Relaxed point defects in BiTiRuO6 (P312)

Each is one defect in a periodic cell, named by the atoms that it adds and removes. Nearby atoms may have rearranged, and its site needn't be the most stable one. Unless it was free, the lattice is the bulk crystal's, which may come from another functional.

One Ti vacancy (Bi8O48Ru8Ti7, net moment 3.9 μB), relaxed in r2SCAN:
71
Lattice="5.1418 -8.9058 0 5.1418 8.9058 0 2.5709 -4.4529 9.9112" pbc="T T T"
Bi 5.144 0.003 0.127
O 4.532 -4.256 1.249
O 6.899 -6.245 1.258
O 9.144 1.6 1.254
O 6.799 -2.884 1.448
O 9.327 -1.668 1.383
O 4.498 4.458 1.387
O 6.749 6.117 1.384
O 4.24 -1.616 1.456
O 1.811 0.01 1.451
O 6.999 0.03 1.457
O 4.193 1.594 1.457
O 6.819 2.884 1.45
Ru 5.143 -3.171 2.476
Ti 2.639 -1.445 2.478
Ti 7.65 -1.443 2.477
Ru 2.397 1.586 2.479
Ru 7.894 1.589 2.478
Ti 5.146 2.893 2.479
Ru 5.145 5.939 2.478
O 8.615 -6.028 3.508
O 3.485 -2.889 3.505
O 6.048 -1.619 3.499
O 3.291 0.027 3.499
O 8.478 0.011 3.505
O 6.096 1.593 3.499
O 8.681 -2.786 3.569
O 5.79 4.459 3.572
O 6.101 7.239 3.571
O 6.292 -7.306 3.707
O 5.754 -4.262 3.697
O 8.528 2.666 3.701
Bi 5.145 0.001 4.829
Bi 7.814 -4.42 4.973
Bi 10.262 -0.101 4.977
Bi 7.639 4.526 4.978
O 9.317 -7.237 6.338
O 4.185 -1.67 6.341
O 7.078 0.002 6.34
O 7.032 -8.899 6.36
O 4.207 -7.282 6.367
O 6.791 -6.062 6.382
O 4.442 -4.451 6.366
O 9.604 -4.44 6.368
O 6.769 -2.831 6.371
O 11.896 -2.809 6.357
O 9.342 -1.652 6.352
O 6.77 2.81 6.358
Ti 7.746 -10.368 7.432
Ru 7.721 -7.417 7.433
Ti 10.258 -5.952 7.433
Ti 5.178 -5.92 7.435
Ru 5.116 -2.983 7.433
Ti 7.679 -1.504 7.433
Ru 7.73 1.482 7.393
Ru 10.29 -2.953 7.474
O 6.081 -10.527 8.499
O 8.429 -8.899 8.485
O 6.093 -7.272 8.507
O 8.675 -6.124 8.529
O 5.788 -4.447 8.526
O 10.96 -4.448 8.509
O 3.508 -2.833 8.5
O 8.683 -2.777 8.526
O 6.074 -1.628 8.496
O 8.382 0.01 8.514
O 6.099 1.631 8.499
O 8.657 2.801 8.51
Bi 10.186 0.032 9.89
Bi 5.221 0.071 9.894
Bi 7.739 4.353 9.889
